Trigonal LaCo4Al3 from first principles

LaCo4Al3 was modelled from LaPt4Al3 (R-3m; itself a constructed crystal) by replacing Pt by Co.

How was it computed?
Structure relaxed by r2SCAN in a DFT program. Relaxed separately: the hybrid HSE06 and PBEsol.

Computing times, on virtual CPUs of a shared AMD EPYC server
Method | k-points | One run
r2SCAN | 9×9×9 | 73 s on 1 CPU
PBEsol | 9×9×9 | 48 s on 1 CPU
r2SCAN (second run) | 9×9×9 | 1.9 min on 1 CPU
HSE06 | 7×7×7 | 43 s on 6 CPUs
One run is the wall time to compute the 8-atom cell from scratch, at fixed geometry with those k-points, plus any analysis of its bands, orbitals and charges, which differs between methods.

The properties listed below are for a state with no moment on Co. HSE06 tends to make a metal's bands too wide and its moments too large, so a GGA is often nearer to measurement. The density of states is a broadened average over interpolated bands, and can be 20% or more from the value at the Fermi level itself.

Where are the atoms?
The crystal is trigonal (R-3m). Its primitive cell in JSON:
{"lattice_angstrom": [[0.0, 0.0, 3.9891], [-0.9266, 3.3281, 1.9946], [-7.7367, -3.3493, -1.9946]], "species": ["Al", "Al", "Al", "La", "Co", "Co", "Co", "Co"], "fractional": [[0.5, 0.5, 0.5], [0.232, 0.232, 0.6961], [0.768, 0.768, 0.3039], [0.0, 0.0, 0.0], [0.1327, 0.1327, 0.3982], [0.8673, 0.8673, 0.6018], [0.4067, 0.4067, 0.22], [0.5933, 0.5933, 0.78]]}

What does the calculation predict?
Property | r2SCAN | HSE06 | PBEsol
Formation energy (eV/atom) | −0.229 | −0.097 | −0.345
Volume per atom (Å³) | 14.39 | 14.16 | 14.11
Bulk modulus (GPa) | n/a | 121 | 117
Density of states at E_F (states/eV per atom) | 0.71 | 0.49 | 0.68
Shear modulus (GPa) | n/a | 38 | 32
Highest phonon at Γ (cm⁻¹) | 400 | 400 | 395

It has no band gap in r2SCAN, and the states at the Fermi level are mainly Co d. It has none in HSE06 either.

What is known of its stability?
At 0 K, r2SCAN finds no imaginary vibration at the zone centre.